Relaxed structures: I-43d Bi4Si3O12(110) on Pa-3 PtP2(110)

2 cells of Bi4Si3O12(110) on 3 of PtP2(110), with [001] along [1-11]; the film is strained by −3.4% and −3.4% in the plane and +2.1% along its normal. The learned potential PET-MAD placed the film on the substrate, for up to three pairs of terminations. DFT then relaxed up to 6 Å on each side of the interface, with the rest of the substrate held and the rest of the film rigid, and the same atoms of each slab alone.

The interface (40 Bi, 120 O, 132 P, 66 Pt and 30 Si atoms), relaxed in r2SCAN+rVV10:
388
Lattice="5.7128 8.0792 0 -11.4257 8.0792 0 0 0 56" pbc="T T F"
P -7.868 8.994 7.241
P -2.155 8.994 7.241
P 3.558 8.994 7.241
P -3.505 4.768 7.953
P 2.208 4.768 7.953
P -3.505 12.847 7.953
Pt -0.107 0.213 8.208
P -2.124 3.023 8.184
Pt 0.047 3.969 8.241
Pt -5.82 8.292 8.208
Pt -0.107 8.292 8.208
P -7.837 11.103 8.184
P -2.124 11.103 8.184
Pt -5.666 12.048 8.241
Pt 0.047 12.048 8.241
P -9.229 8.157 8.844
P -3.516 8.157 8.844
P 2.197 8.157 8.844
P -6.346 6.109 9.018
P -0.633 6.109 9.018
P -6.346 14.188 9.018
Pt -2.838 6.041 9.972
Pt 2.874 6.041 9.972
Pt -2.838 14.12 9.972
P 0.661 2.872 10.122
P -5.052 10.951 10.122
P 0.661 10.951 10.122
P -0.654 1.165 10.192
P -6.367 9.244 10.192
P -0.654 9.244 10.192
Pt -8.584 10.087 10.219
Pt -2.871 10.087 10.219
Pt 2.842 10.087 10.219
P -5.096 6.07 10.862
P 0.617 6.07 10.862
P -5.096 14.149 10.862
P -2.233 4.07 11.209
P -7.946 12.15 11.209
P -2.233 12.15 11.209
Pt -5.715 4.056 12.085
Pt -0.002 4.056 12.085
P -7.948 7.157 12.069
P -2.236 7.157 12.069
P 3.477 7.157 12.069
Pt -5.714 8.055 12.111
Pt -0.001 8.055 12.111
P -9.209 8.92 12.144
P -3.496 8.92 12.144
P 2.217 8.92 12.144
Pt -5.715 12.135 12.085
Pt -5.714 16.134 12.111
P -3.484 4.04 12.987
P 2.228 4.04 12.987
P -3.484 12.119 12.987
P -0.628 2.02 13.231
P -6.341 10.099 13.231
P -0.628 10.099 13.231
Pt -2.856 2.02 14.119
P -6.341 5.171 14.119
P -0.628 5.171 14.119
Pt -8.569 6.059 14.119
Pt -2.856 6.059 14.119
Pt 2.856 6.059 14.119
P -5.085 6.947 14.119
P 0.628 6.947 14.119
Pt -8.569 10.099 14.119
Pt -2.856 10.099 14.119
P -6.341 13.251 14.119
P -5.085 15.027 14.119
P 0.628 2.02 15.007
P -5.085 10.099 15.007
P 0.628 10.099 15.007
P -7.941 8.079 15.25
P -2.228 8.079 15.25
P 3.484 8.079 15.25
Pt 0 0 16.139
P -2.228 3.152 16.139
Pt -5.713 4.04 16.139
Pt 0 4.04 16.139
P -3.484 4.928 16.139
P 2.229 4.928 16.139
Pt -5.713 8.079 16.139
Pt 0 8.079 16.139
P -7.941 11.231 16.139
P -2.228 11.231 16.139
Pt -5.713 12.119 16.139
P -3.484 13.007 16.139
P -9.197 8.079 17.027
P -3.484 8.079 17.027
P 2.228 8.079 17.027
P -6.341 6.059 17.27
P -0.628 6.059 17.27
P -6.341 14.139 17.27
P -0.628 1.132 18.158
Pt -2.856 2.02 18.158
P 0.628 2.908 18.158
Pt -8.569 6.059 18.158
Pt -2.856 6.059 18.158
Pt 2.856 6.059 18.158
P -6.341 9.211 18.158
P -0.628 9.211 18.158
Pt -8.569 10.099 18.158
Pt -2.856 10.099 18.158
P -5.085 10.987 18.158
P 0.628 10.987 18.158
P -5.085 6.059 19.046
P 0.628 6.059 19.046
P -5.085 14.139 19.046
P -2.228 4.04 19.29
P -7.941 12.119 19.29
P -2.228 12.119 19.29
Pt 0 0 20.178
Pt -5.713 4.04 20.178
Pt 0 4.04 20.178
P -7.941 7.191 20.178
P -2.228 7.191 20.178
P 3.484 7.191 20.178
Pt -5.713 8.079 20.178
Pt 0 8.079 20.178
P -9.197 8.967 20.178
P -3.484 8.967 20.178
P 2.228 8.967 20.178
Pt -5.713 12.119 20.178
P -3.484 4.04 21.066
P 2.228 4.04 21.066
P -3.484 12.119 21.066
P -0.628 2.02 21.31
P -6.341 10.099 21.31
P -0.628 10.099 21.31
Pt -2.856 2.02 22.198
P -6.341 5.171 22.198
P -0.628 5.171 22.198
Pt -8.569 6.059 22.198
Pt -2.856 6.059 22.198
Pt 2.856 6.059 22.198
P -5.085 6.947 22.198
P 0.628 6.947 22.198
Pt -8.569 10.099 22.198
Pt -2.856 10.099 22.198
P -6.341 13.251 22.198
P -5.085 15.027 22.198
P 0.628 2.02 23.086
P -5.085 10.099 23.086
P 0.628 10.099 23.086
P -7.941 8.079 23.33
P -2.228 8.079 23.33
P 3.484 8.079 23.33
P -2.219 3.178 24.205
Pt -0.005 4.042 24.225
Pt -5.712 4.062 24.219
P 2.22 4.937 24.23
Pt -5.71 8.06 24.236
Pt -0.011 8.081 24.206
P -7.951 11.241 24.215
P -2.223 11.249 24.179
Pt -5.727 12.126 24.205
P -3.486 13.015 24.226
Pt -5.71 16.153 24.235
P -3.481 4.954 24.255
P -9.201 8.063 25.108
P -3.497 8.054 25.101
P 2.223 8.084 25.091
P -6.306 6.047 25.444
P -0.666 6.066 25.363
P -6.33 14.115 25.389
Pt -2.875 10.101 26.142
Pt -2.842 2.032 26.169
Pt 2.841 6.097 26.249
P -6.366 9.213 26.245
P -0.662 9.24 26.176
Pt -8.586 10.097 26.214
P -5.11 10.968 26.165
P 0.629 10.979 26.157
P -0.628 1.149 26.277
P 0.634 2.947 26.299
Pt -2.902 6.093 26.336
Pt -2.851 14.111 26.28
P 0.601 6.112 27.11
P -5.051 14.048 27.197
P -5.083 6.031 27.328
P -2.198 12.034 27.432
P -7.922 12.121 27.428
P -2.119 4 27.521
P -7.938 7.348 28.14
Pt -0.065 8.214 28.093
P 2.179 9.023 28.145
Pt -5.741 16.046 28.122
Pt -5.804 8.227 28.222
P -9.291 9.027 28.199
P -3.631 9.14 28.178
Pt 0.083 11.835 28.188
Pt -5.67 11.943 28.159
P 3.541 7.209 28.303
Pt 0.096 4.174 28.379
P -2.246 7.371 28.379
P -3.528 3.068 28.924
P -3.544 11.325 29.053
P 2.3 4.658 29.177
O -8.11 6.596 29.546
O 0.392 7.153 29.85
Bi 0.407 1.877 29.985
Bi -1.233 10.026 30.304
O -3.33 3.336 30.481
O -5.934 7.801 30.483
O -8.679 11.889 30.48
O -0.206 11.955 30.47
O -6.169 12.548 30.65
Bi -1.099 5.578 30.654
Si -7.444 7.396 30.912
O 2.713 7.888 31.129
Si 1.126 7.759 31.163
Bi -4.312 13.516 31.221
O -4.074 5.643 31.275
Si -4.561 4.122 31.386
O -8.45 8.551 31.368
O 0.496 9.249 31.399
Si -7.481 12.274 31.59
O -3.654 9.411 31.729
O -1.155 1.703 31.984
O -7.543 6.16 31.966
O 0.522 6.695 32.234
O 3.454 5.513 32.39
Bi -4.447 7.464 32.371
O -0.636 4.3 32.562
O -3.788 12.04 32.595
O 1.268 2.611 32.701
Bi 4.027 7.627 32.741
O -1.591 10.635 32.68
O -7.275 11.104 32.689
Si -3.213 10.53 32.814
Si -0.338 2.731 32.907
O -4.678 3.563 32.907
O -5.152 14.405 33.046
O -2.469 6.846 33.19
Bi -8.58 9.499 33.448
Bi 1.233 5.318 33.744
Bi 0.079 9.676 33.733
Bi -7.217 5.31 33.914
O 2.349 7.36 34.283
O -3.716 10.253 34.335
O -6.107 7.113 34.364
O -0.802 2.574 34.471
Si -4.677 14.848 34.56
Si -1.812 6.876 34.657
O -10.584 8.365 34.694
O -8.818 6.384 34.794
Bi -2.807 3.762 34.938
O -0.36 6.16 34.865
Bi -5.758 11.654 34.914
O -6.535 9.649 35.008
O -1.57 8.409 35.125
O 2.057 9.8 35.117
O -0.792 10.869 35.339
O -9.318 10.737 35.426
Si -6.006 8.229 35.565
Si 2.552 8.324 35.599
O -2.701 6.021 35.739
O -5.502 14.037 35.7
O -4.458 8.282 36.039
O 4.111 8.282 36.039
Bi -0.005 1.641 36.259
O -4.445 4.141 36.349
O -6.857 5.094 36.295
O 1.713 5.094 36.295
Bi -2.861 9.72 36.259
O -7.301 12.22 36.349
Si 2.568 3.742 36.53
Si -0.289 11.821 36.53
O -1.893 3.127 36.854
O -6.855 7.859 36.908
O 1.714 7.86 36.908
O -4.749 11.206 36.854
Bi -8.278 6.292 37.421
Bi 0.291 6.292 37.421
Bi -3.985 6.292 37.459
Bi -6.842 14.371 37.459
O -2.567 7.862 37.972
O -9.032 11.207 38.031
O -0.463 11.207 38.031
O -5.423 15.941 37.972
Si -1.718 3.74 38.356
Si -4.574 11.819 38.356
O -0.163 4.144 38.541
O -3.02 12.224 38.541
O -2.575 5.091 38.592
Bi -7.146 9.719 38.62
Bi 1.423 9.719 38.62
O -5.432 13.17 38.592
O -8.742 8.281 38.843
O -0.173 8.281 38.843
O -6.875 5.969 39.106
O 1.695 5.969 39.106
Si -10.296 8.308 39.291
Si -1.727 8.308 39.291
O -2.217 2.674 39.475
O -5.073 10.753 39.475
O 0.588 1.685 39.738
O -2.269 9.764 39.738
Bi 1.413 3.67 39.962
O -4.473 6.435 39.99
O 4.096 6.435 39.99
O -6.177 8.391 40.045
O 2.393 8.391 40.045
Bi -1.443 11.749 39.962
Si -6.033 6.79 40.226
Si 2.537 6.79 40.226
O -7.986 10.46 40.549
O 0.584 10.46 40.549
O -1.866 7.366 40.609
O -4.723 15.445 40.609
Bi -2.87 5.502 41.122
Bi -5.727 13.581 41.122
Bi -1.443 1.458 41.155
Bi -4.3 9.538 41.155
O -0.439 3.323 41.67
O -6.56 6.423 41.725
O 2.009 6.423 41.725
O -3.296 11.402 41.67
Si -7.462 10.833 42.048
Si 1.107 10.833 42.048
O -4.746 4.354 42.228
O -7.603 12.434 42.228
O -3.046 2.398 42.28
Bi -8.584 7.709 42.317
Bi -0.014 7.709 42.317
O -5.902 10.477 42.28
O -0.842 5.724 42.538
O -3.698 13.803 42.538
O -3.643 6.713 42.807
O -6.499 14.792 42.807
Si -0.303 4.281 42.977
Si -3.159 12.361 42.977
O -8.298 9.986 43.137
O 0.272 9.986 43.137
O 1.254 4.276 43.4
O -1.603 12.355 43.4
O -1.111 1.057 43.684
Bi -5.684 5.686 43.672
Bi 2.885 5.686 43.672
O -3.968 9.136 43.684
O -10.139 8.085 43.776
O -1.57 8.085 43.776
Si -3.137 7.768 43.935
Si 5.432 7.768 43.935
O -7.5 7.307 44.194
O 1.07 7.307 44.194
O -1.094 3.837 44.361
O -3.95 11.916 44.361
Bi 1.618 2.311 44.708
Bi -1.238 10.39 44.708
Bi -2.624 2.203 44.852
Bi -5.48 10.282 44.852
O -8.295 11.838 45.262
O 0.275 11.838 45.262
O -3.405 7.16 45.433
O -6.262 15.239 45.433
Si -7.596 7.667 45.784
Si 0.974 7.667 45.784
Bi -1.327 5.37 46.14
O -8.618 8.935 46.077
O -0.049 8.935 46.077
Bi -4.183 13.45 46.14
O -3.119 4.032 46.165
O -6.103 8.243 46.169
O 2.467 8.243 46.169
O -5.976 12.111 46.165
O -1.209 1.803 46.499
O -4.066 9.882 46.499
Si -4.667 4.133 46.674
O -8.016 6.424 46.687
O 0.554 6.424 46.687
Si -7.523 12.212 46.674
O 1.201 2.838 46.923
O -1.656 10.918 46.923
O -5.049 5.619 47.135
O 3.521 5.619 47.135
Bi -4.417 7.617 47.243
Bi 4.152 7.617 47.243
Si -0.314 2.657 47.589
Si -3.17 10.736 47.589
O -0.907 4.142 47.778
O -3.763 12.221 47.778
O -7.679 11.155 47.9
O 0.89 11.155 47.9
Bi -9.063 9.642 48.166
Bi -0.494 9.642 48.166
O 0.099 1.688 48.812
O -2.757 9.767 48.812

The strained slab of I-43d Bi4Si3O12(110) alone (40 Bi, 120 O and 30 Si atoms), relaxed in r2SCAN+rVV10:
190
Lattice="5.7128 8.0792 0 -11.4257 8.0792 0 0 0 33.6" pbc="T T F"
O -8.704 7.761 7.306
O -0.128 7.764 7.302
Bi -9.592 9.88 7.91
Bi -1.02 9.878 7.91
O -8.653 11.702 8.2
O -0.078 11.698 8.194
O -6.043 7.704 8.312
O 2.53 7.707 8.312
Si -7.641 7.751 8.516
Si 0.933 7.751 8.514
Bi -1.578 5.519 8.847
Bi -4.437 13.597 8.849
O -3.317 4.329 8.89
O -6.174 12.402 8.896
O -7.975 9.254 9.142
O 0.596 9.251 9.143
Si -4.825 4.133 9.396
Si -7.683 12.214 9.399
O 0.429 6.648 9.635
O -8.143 6.651 9.64
O -0.38 4.025 9.698
O -3.234 12.111 9.709
O -1.817 1.738 9.948
O 0.918 1.801 9.938
O -5.467 5.55 9.915
O 3.108 5.555 9.919
Bi -4.674 7.626 9.883
Bi 3.898 7.631 9.886
O -4.654 9.813 9.908
O -1.924 9.893 9.944
Si -0.498 2.537 10.387
Si -3.35 10.615 10.381
O -2.265 6.162 10.749
O -7.786 11.375 10.813
O 0.791 11.373 10.811
O -5.125 14.241 10.751
Bi -7.289 5.422 11.25
Bi 1.282 5.424 11.25
Bi -8.557 9.448 11.373
Bi 0.014 9.449 11.372
O -6.137 7.36 11.71
O 2.432 7.361 11.71
O -0.579 2.821 11.993
O -3.453 10.881 11.989
Si -1.809 6.781 12.189
Si -4.666 14.861 12.19
O -10.706 8.357 12.254
O -2.134 8.356 12.254
Bi -2.923 3.675 12.436
O -8.785 6.597 12.445
O -0.214 6.595 12.445
Bi -5.781 11.756 12.436
O -6.581 9.727 12.654
O 1.987 9.729 12.66
O -9.379 10.679 13
O -0.814 10.685 12.995
Si -6.036 8.274 13.102
Si 2.533 8.275 13.103
O -2.593 5.923 13.328
O -5.449 14.002 13.33
O -4.497 8.27 13.556
O 4.072 8.27 13.556
Bi -0.044 1.629 13.777
O -6.896 5.082 13.812
O 1.674 5.082 13.812
Bi -2.9 9.708 13.777
O -4.484 4.129 13.866
O -7.34 12.208 13.866
Si 2.529 3.73 14.047
Si -0.328 11.809 14.047
O -1.932 3.115 14.371
O -6.894 7.847 14.425
O 1.675 7.847 14.425
O -4.788 11.194 14.371
Bi -8.317 6.28 14.938
Bi 0.252 6.28 14.938
Bi -4.024 6.279 14.976
Bi -6.881 14.359 14.976
O -2.606 7.85 15.49
O -9.072 11.194 15.549
O -0.502 11.194 15.549
O -5.462 15.929 15.49
Si -1.757 3.728 15.873
Si -4.614 11.807 15.873
O -0.202 4.132 16.058
O -2.615 5.079 16.109
Bi -7.185 9.707 16.137
Bi 1.384 9.707 16.137
O -3.059 12.212 16.058
O -5.471 13.158 16.109
O -8.782 8.269 16.36
O -0.212 8.269 16.36
O -6.914 5.957 16.624
O 1.656 5.957 16.624
Si -10.335 8.296 16.808
Si -1.766 8.296 16.808
O -2.256 2.662 16.993
O -5.112 10.741 16.993
O 0.548 1.673 17.255
O -2.308 9.752 17.255
Bi 1.374 3.658 17.479
O -4.512 6.423 17.508
O 4.057 6.423 17.508
Bi -1.482 11.737 17.479
O -6.216 8.379 17.563
O 2.353 8.379 17.563
Si -6.072 6.778 17.744
Si 2.498 6.778 17.744
O -1.905 7.354 18.127
O -8.025 10.447 18.067
O 0.545 10.447 18.067
O -4.762 15.433 18.127
Bi -2.909 5.49 18.64
Bi -5.766 13.569 18.64
Bi -1.482 1.446 18.673
Bi -4.339 9.525 18.673
O -0.478 3.311 19.187
O -6.599 6.411 19.243
O 1.97 6.411 19.243
O -3.335 11.39 19.187
Si -7.502 10.821 19.565
Si 1.068 10.821 19.565
O -4.785 4.342 19.745
O -7.642 12.421 19.745
O -3.085 2.386 19.797
Bi -8.623 7.697 19.835
Bi -0.053 7.697 19.835
O -5.941 10.465 19.797
O -0.881 5.712 20.055
O -3.737 13.791 20.055
O -3.682 6.701 20.324
O -6.539 14.78 20.324
Si -0.342 4.269 20.495
Si -3.198 12.348 20.495
O -8.337 9.974 20.655
O 0.233 9.974 20.655
O 1.215 4.264 20.918
O -1.642 12.343 20.918
O -1.151 1.045 21.202
Bi -5.723 5.674 21.189
Bi 2.846 5.674 21.189
O -4.007 9.124 21.202
O -10.178 8.073 21.293
O -1.609 8.073 21.293
Si -3.176 7.756 21.452
Si 5.393 7.756 21.452
O -7.539 7.295 21.712
O 1.03 7.295 21.712
O -1.133 3.825 21.878
O -3.989 11.904 21.878
Bi 1.579 2.299 22.226
Bi -1.277 10.378 22.226
Bi -2.663 2.191 22.369
Bi -5.519 10.27 22.369
O -8.334 11.826 22.779
O 0.236 11.826 22.779
O -3.444 7.148 22.95
O -6.301 15.227 22.95
Si -7.635 7.655 23.301
Si 0.934 7.655 23.301
O -8.658 8.922 23.595
O -0.088 8.922 23.595
O -3.158 4.02 23.682
Bi -1.366 5.358 23.657
O -6.142 8.231 23.686
O 2.427 8.231 23.686
O -6.015 12.099 23.682
Bi -4.222 13.437 23.657
O -1.248 1.791 24.016
O -4.105 9.87 24.016
Si -4.706 4.121 24.192
O -8.055 6.412 24.205
O 0.514 6.412 24.205
Si -7.563 12.2 24.192
O 1.162 2.826 24.44
O -1.695 10.905 24.44
O -5.088 5.607 24.653
O 3.481 5.607 24.653
Bi -4.456 7.605 24.761
Bi 4.113 7.605 24.761
Si -0.353 2.645 25.106
Si -3.209 10.724 25.106
O -0.946 4.13 25.295
O -3.802 12.209 25.295
O -7.718 11.143 25.417
O 0.851 11.143 25.417
Bi -9.102 9.63 25.684
Bi -0.533 9.63 25.684
O 0.06 1.676 26.33
O -2.796 9.755 26.33
